Relaxed structures: Sb(0001) on Ti-ended PbTiO3(100) (tetragonal perovskite structure)

The metal film is strained to fit the substrate, and the learned potential PET-MAD placed it. DFT then relaxed the substrate's upper half and the film's two nearest planes, with the rest of the film rigid.

The substrate's slab alone (63 O, 21 Pb and 21 Ti atoms), relaxed in r2SCAN+rVV10:
105
Lattice="0 4.215 0 -27.1206 0 0 0 0 32.9585" pbc="T T F"
O -25.183 2.619 5.501
O -21.309 2.619 5.501
O -17.434 2.619 5.501
O -13.56 2.619 5.501
O -9.686 2.619 5.501
O -5.811 2.619 5.501
O -1.937 2.619 5.501
Pb -23.249 3.999 5.5
Pb -19.375 3.999 5.5
Pb -15.501 3.999 5.5
Pb -11.626 3.999 5.5
Pb -7.752 3.999 5.5
Pb -3.878 3.999 5.5
Pb -0.003 3.999 5.5
O -25.182 0.454 7.339
O -21.307 0.454 7.339
O -17.433 0.454 7.339
O -13.559 0.454 7.339
O -9.684 0.454 7.339
O -5.81 0.454 7.339
O -1.935 0.454 7.339
Ti -25.184 2.232 7.343
Ti -21.309 2.232 7.343
Ti -17.435 2.232 7.343
Ti -13.56 2.232 7.343
Ti -9.686 2.232 7.343
Ti -5.812 2.232 7.343
Ti -1.937 2.232 7.343
O -23.246 2.63 7.377
O -19.372 2.63 7.377
O -15.497 2.63 7.377
O -11.623 2.63 7.377
O -7.748 2.63 7.377
O -3.874 2.63 7.377
O 0 2.63 7.377
O -25.183 2.609 9.332
O -21.309 2.609 9.332
O -17.435 2.609 9.332
O -13.56 2.609 9.332
O -9.686 2.609 9.332
O -5.811 2.609 9.332
O -1.937 2.609 9.332
Pb -23.246 4.192 9.332
Pb -19.372 4.192 9.332
Pb -15.498 4.192 9.332
Pb -11.623 4.192 9.332
Pb -7.749 4.192 9.332
Pb -3.874 4.192 9.332
Pb 0 4.192 9.332
Ti -25.183 2.258 11.229
Ti -21.309 2.258 11.229
Ti -17.434 2.258 11.229
Ti -13.56 2.258 11.229
Ti -9.686 2.258 11.229
Ti -5.811 2.258 11.228
Ti -1.937 2.258 11.229
O -25.183 0.498 11.259
O -21.309 0.498 11.259
O -17.434 0.498 11.259
O -13.56 0.498 11.259
O -9.686 0.498 11.259
O -5.811 0.498 11.259
O -1.937 0.498 11.259
O -23.246 2.619 11.263
O -19.372 2.619 11.263
O -15.497 2.619 11.263
O -11.623 2.619 11.263
O -7.749 2.619 11.263
O -3.874 2.619 11.263
O 0 2.619 11.263
O -25.183 2.589 13.215
O -21.309 2.589 13.215
O -17.434 2.589 13.215
O -13.56 2.589 13.215
O -9.686 2.589 13.215
O -5.811 2.589 13.215
O -1.937 2.589 13.215
Pb -23.246 0.068 13.357
Pb -19.372 0.068 13.357
Pb -15.497 0.068 13.357
Pb -11.623 0.068 13.357
Pb -7.749 0.068 13.357
Pb -3.874 0.068 13.357
Pb 0 0.068 13.357
Ti -25.183 2.282 15.017
Ti -21.309 2.282 15.017
Ti -17.434 2.282 15.017
Ti -13.56 2.282 15.017
Ti -9.686 2.282 15.017
Ti -5.811 2.282 15.017
Ti -1.937 2.282 15.017
O -25.183 0.527 15.07
O -21.309 0.527 15.07
O -17.434 0.527 15.07
O -13.56 0.527 15.07
O -9.686 0.527 15.07
O -5.811 0.527 15.07
O -1.937 0.527 15.07
O -23.246 2.6 15.217
O -19.372 2.6 15.217
O -15.497 2.6 15.217
O -11.623 2.6 15.217
O -7.749 2.6 15.217
O -3.874 2.6 15.217
O 0 2.6 15.217

The strained film alone (42 Sb atoms), relaxed in r2SCAN+rVV10:
42
Lattice="0 4.215 0 -27.1206 0 0 0 0 32.9585" pbc="T T F"
Sb -1.956 0.594 17.314
Sb -21.328 1.196 17.314
Sb -13.579 1.798 17.314
Sb -5.83 2.4 17.314
Sb -25.202 3.003 17.314
Sb -17.453 3.605 17.314
Sb -9.705 4.207 17.314
Sb -4.501 0.337 18.815
Sb -23.872 0.939 18.815
Sb -16.124 1.541 18.815
Sb -8.375 2.143 18.815
Sb -0.626 2.745 18.815
Sb -19.998 3.347 18.815
Sb -12.249 3.949 18.815
Sb -6.936 0.025 21.168
Sb -26.308 0.628 21.168
Sb -18.559 1.23 21.168
Sb -10.81 1.832 21.168
Sb -3.062 2.434 21.168
Sb -22.433 3.036 21.168
Sb -14.685 3.638 21.168
Sb -1.77 0.427 22.678
Sb -21.142 1.029 22.678
Sb -13.393 1.631 22.678
Sb -5.645 2.233 22.678
Sb -25.016 2.835 22.678
Sb -17.268 3.438 22.678
Sb -9.519 4.04 22.678
Sb -4.353 0.226 24.949
Sb -23.725 0.828 24.949
Sb -15.976 1.43 24.949
Sb -8.228 2.033 24.949
Sb -0.479 2.635 24.949
Sb -19.851 3.237 24.949
Sb -12.102 3.839 24.949
Sb -6.936 0.025 26.459
Sb -26.308 0.628 26.459
Sb -18.559 1.23 26.459
Sb -10.81 1.832 26.459
Sb -3.062 2.434 26.459
Sb -22.433 3.036 26.459
Sb -14.685 3.638 26.459
